Relaxed surfaces of Ti4Co4Ge7 (I4/mmm)

Miller indices refer to the conventional cell with roughly a = 12.9 Å, c = 5.1 Å. A slab's termination, or an adsorbate's site, needn't be the most stable one. Unless it was free, the lattice is the bulk crystal's, which may come from another functional.

A (110) slab (8 Co, 14 Ge and 8 Ti atoms), relaxed in r2SCAN:
30
Lattice="5.0482 0 0 2.5241 9.0317 0 0 0 23.7317" pbc="T T F"
Ge 1.751 0 7.926
Co 3.641 1.331 8.032
Ge 2.794 3.601 8.005
Ge 5.319 5.431 8.005
Co 6.165 7.7 8.032
Ge 5.098 2.638 9.277
Ge 2.574 6.394 9.277
Ti 4.948 0 9.566
Ti 2.535 1.709 10.046
Co 1.425 4.376 9.975
Co 3.949 4.655 9.975
Ti 5.059 7.323 10.046
Ge 1.264 0 11.866
Ge 3.745 0 11.866
Ti 5.094 2.465 11.866
Ge 2.683 3.701 11.866
Ge 5.207 5.331 11.866
Ti 2.57 6.567 11.866
Ti 2.535 1.709 13.686
Ti 5.059 7.323 13.686
Co 1.425 4.376 13.757
Co 3.949 4.655 13.757
Ti 4.948 0 14.165
Ge 5.098 2.638 14.454
Ge 2.574 6.394 14.454
Co 3.641 1.331 15.7
Ge 2.794 3.601 15.726
Ge 5.319 5.431 15.726
Co 6.165 7.7 15.7
Ge 1.751 0 15.805

A (110) slab with OH added as an adsorbate (16 Co, 28 Ge, 1 H, 1 O and 16 Ti atoms), relaxed in r2SCAN with the first 36 atoms held:
62
Lattice="2.5241 9.0317 0 -10.0963 0 0 0 0 23.7317" pbc="T T F"
Ge -8.345 0 6.676
Ge -3.297 0 6.676
Co -6.455 1.331 6.782
Co -1.407 1.331 6.782
Ge -7.302 3.601 6.755
Ge -2.254 3.601 6.755
Ge -4.778 5.431 6.755
Ge 0.27 5.431 6.755
Co -3.931 7.7 6.782
Co 1.117 7.7 6.782
Ge -4.998 2.638 8.027
Ge 0.05 2.638 8.027
Ge -7.523 6.394 8.027
Ge -2.474 6.394 8.027
Ti -5.148 0 8.316
Ti -0.1 0 8.316
Co -8.672 4.376 8.725
Co -3.623 4.376 8.725
Co -6.148 4.655 8.725
Co -1.099 4.655 8.725
Ti -7.562 1.709 8.796
Ti -2.513 1.709 8.796
Ti -5.037 7.323 8.796
Ti 0.011 7.323 8.796
Ge -8.832 0 10.616
Ge -6.351 0 10.616
Ge -3.784 0 10.616
Ge -1.303 0 10.616
Ti -5.002 2.465 10.616
Ti 0.046 2.465 10.616
Ge -7.413 3.701 10.616
Ge -2.365 3.701 10.616
Ge -4.889 5.331 10.616
Ge 0.159 5.331 10.616
Ti -7.526 6.567 10.616
Ti -2.478 6.567 10.616
Ti -7.596 1.753 12.293
Ti 0.065 7.296 12.252
Ti -2.506 1.719 12.436
Co -1.129 4.543 12.424
Ti -4.994 7.248 12.356
Co -3.648 4.491 12.499
Co -6.187 4.662 12.468
Co -8.732 4.469 12.658
Ti -5.102 0.049 12.947
Ge 0.021 2.593 13.25
Ge -5.012 2.727 13.175
Ge -7.529 6.441 13.223
Ge -2.341 6.442 13.181
Ti 2.413 8.97 13.195
Co -0.577 8.126 14.162
Ge -7.696 0.015 14.263
Ge -7.336 3.572 14.412
Ge -2.326 3.708 14.435
Co -1.751 1.417 14.547
Ge -0.037 5.613 14.463
Ge -4.447 5.595 14.622
Co -6.154 1.572 14.749
Co -3.264 7.887 14.706
O -0.458 0.116 15.146
Ge -4.024 0.969 15.261
H 1.763 8.361 15.611

A (110) slab with OH added as an adsorbate (16 Co, 28 Ge, 1 H, 1 O and 16 Ti atoms), relaxed in r2SCAN with the first 36 atoms held:
62
Lattice="2.5241 9.0317 0 -10.0963 0 0 0 0 23.7317" pbc="T T F"
Ge -8.345 0 6.676
Ge -3.297 0 6.676
Co -6.455 1.331 6.782
Co -1.407 1.331 6.782
Ge -7.302 3.601 6.755
Ge -2.254 3.601 6.755
Ge -4.778 5.431 6.755
Ge 0.27 5.431 6.755
Co -3.931 7.7 6.782
Co 1.117 7.7 6.782
Ge -4.998 2.638 8.027
Ge 0.05 2.638 8.027
Ge -7.523 6.394 8.027
Ge -2.474 6.394 8.027
Ti -5.148 0 8.316
Ti -0.1 0 8.316
Co -8.672 4.376 8.725
Co -3.623 4.376 8.725
Co -6.148 4.655 8.725
Co -1.099 4.655 8.725
Ti -7.562 1.709 8.796
Ti -2.513 1.709 8.796
Ti -5.037 7.323 8.796
Ti 0.011 7.323 8.796
Ge -8.832 0 10.616
Ge -6.351 0 10.616
Ge -3.784 0 10.616
Ge -1.303 0 10.616
Ti -5.002 2.465 10.616
Ti 0.046 2.465 10.616
Ge -7.413 3.701 10.616
Ge -2.365 3.701 10.616
Ge -4.889 5.331 10.616
Ge 0.159 5.331 10.616
Ti -7.526 6.567 10.616
Ti -2.478 6.567 10.616
Ti -7.586 1.757 12.291
Ti -5.064 7.25 12.322
Ti -2.508 1.697 12.417
Ti 0.014 7.362 12.394
Co -3.624 4.421 12.455
Co -1.093 4.576 12.479
Co -8.65 4.364 12.583
Co -6.132 4.697 12.566
Ti -5.23 0.002 12.88
Ti -7.524 9.026 13.122
Ge 0.071 2.602 13.248
Ge -5.002 2.683 13.155
Ge -2.438 6.364 13.152
Ge -7.55 6.412 13.252
Ge -7.68 0.006 14.294
Ge 0.141 5.477 14.425
Co 0.897 7.682 14.445
Co -1.61 1.391 14.457
Ge -7.124 3.477 14.536
Ge -2.389 3.59 14.451
Ge -4.551 5.507 14.563
Co -5.857 1.286 14.694
Co -3.355 7.724 14.686
Ge -3.647 0.032 14.866
O -0.403 0.013 15.168
H -9.963 0.021 15.966

A (110) slab (16 Co, 28 Ge and 16 Ti atoms), relaxed in r2SCAN with the first 36 atoms held:
60
Lattice="2.5241 9.0317 0 -10.0963 0 0 0 0 23.7317" pbc="T T F"
Ge -8.345 0 6.676
Ge -3.297 0 6.676
Co -6.455 1.331 6.782
Co -1.407 1.331 6.782
Ge -7.302 3.601 6.755
Ge -2.254 3.601 6.755
Ge -4.778 5.431 6.755
Ge 0.27 5.431 6.755
Co -3.931 7.7 6.782
Co 1.117 7.7 6.782
Ge -4.998 2.638 8.027
Ge 0.05 2.638 8.027
Ge -7.523 6.394 8.027
Ge -2.474 6.394 8.027
Ti -5.148 0 8.316
Ti -0.1 0 8.316
Co -8.672 4.376 8.725
Co -3.623 4.376 8.725
Co -6.148 4.655 8.725
Co -1.099 4.655 8.725
Ti -7.562 1.709 8.796
Ti -2.513 1.709 8.796
Ti -5.037 7.323 8.796
Ti 0.011 7.323 8.796
Ge -8.832 0 10.616
Ge -6.351 0 10.616
Ge -3.784 0 10.616
Ge -1.303 0 10.616
Ti -5.002 2.465 10.616
Ti 0.046 2.465 10.616
Ge -7.413 3.701 10.616
Ge -2.365 3.701 10.616
Ge -4.889 5.331 10.616
Ge 0.159 5.331 10.616
Ti -7.526 6.567 10.616
Ti -2.478 6.567 10.616
Ti 0.013 7.313 12.236
Ti -7.548 1.756 12.304
Co -3.649 4.405 12.435
Co -1.13 4.557 12.437
Ti -2.472 1.715 12.465
Ti -5.061 7.285 12.496
Co -6.182 4.745 12.552
Co -8.679 4.437 12.655
Ti -0.078 0.036 12.981
Ti -2.578 8.985 12.954
Ge -5.029 2.667 13.141
Ge -2.396 6.379 13.205
Ge 0.105 2.623 13.275
Ge -7.667 6.526 13.259
Co 0.313 8.091 14.187
Ge -8.1 0.162 14.449
Ge 0.059 5.607 14.436
Co -1.59 1.528 14.465
Ge -7.162 3.498 14.536
Ge -2.412 3.748 14.451
Ge -4.696 5.378 14.507
Co -3.88 7.632 14.474
Co -6.067 1.243 14.585
Ge -3.722 0.761 15.03
